Tetragonal CuAl2AsTe2 from first principles

This crystal was modelled from CuAl2AsSe2 (I-4m2; itself a constructed crystal) by replacing Se by Te.

How was it computed?
We optimised the atoms and lattice with plane-wave HSE06 in our DFT code, keeping the symmetry. We then ran G0W0@r2SCAN (VASP) on the result. For comparison we relaxed it with r2SCAN (our DFT code).

Computing times, on virtual CPUs of a shared AMD EPYC server
Method | k-points | One run
HSE06 (our DFT code) | 7×7×7 | 76 s on 6 CPUs
r2SCAN (our DFT code) | 7×7×7 | 75 s on 1 CPU
MS2 (GPAW) | 7×7×7 | not given
TASK (VASP) | 7×7×7 | not given
DD-r2SCANH (VASP) | 4×4×4 | not given
G0W0@r2SCAN (VASP) | 4×4×4 | not given
evGW0@r2SCAN (VASP) | 3×3×3 | not given
One run is the wall time to compute the 6-atom cell from scratch, at fixed geometry with those k-points, plus any analysis of its bands, orbitals and charges, which differs between methods. One run of DD-r2SCANH (VASP) leaves out the run for its permittivity.

The G0W0@r2SCAN gap is rough, as its basis and k-mesh aren't fully converged. Spin-orbit coupling is left out of the properties listed below, though the crystal holds Te.

Where are the atoms?
data_CuAl2AsTe2
_symmetry_space_group_name_H-M 'I-4m2'
_symmetry_Int_Tables_number 119
_cell_length_a 4.161
_cell_length_b 4.161
_cell_length_c 17.994
_cell_angle_alpha 90
_cell_angle_beta 90
_cell_angle_gamma 90
loop_
_atom_site_label
_atom_site_fract_x
_atom_site_fract_y
_atom_site_fract_z
Al1 0 0 0.3262
Cu1 0 0 0
As1 0 0.5 0.25
Te1 0.5 0 0.0845

What is known of its stability?
At 0 K, HSE06 finds no imaginary vibration at the zone centre.

What does the calculation predict?
Band gap (eV): HSE06 gives 1.73, G0W0@r2SCAN gives 1.56, r2SCAN gives 1.19
Formation energy (eV/atom): HSE06 gives −0.533, r2SCAN gives −0.479
Volume per atom (Å³): HSE06 gives 25.96, r2SCAN gives 25.80
Harmonic-mean electron mass (m_e): r2SCAN gives 0.247

In HSE06 the gap is direct. The self-consistent evGW0@r2SCAN in the program VASP gives a band gap of 1.54 eV. Local-orbital LDA in the program SIESTA disagrees on the formation energy, giving −0.306 eV/atom. PBEsol in the program Quantum ESPRESSO disagrees on the formation energy, giving −0.315 eV/atom.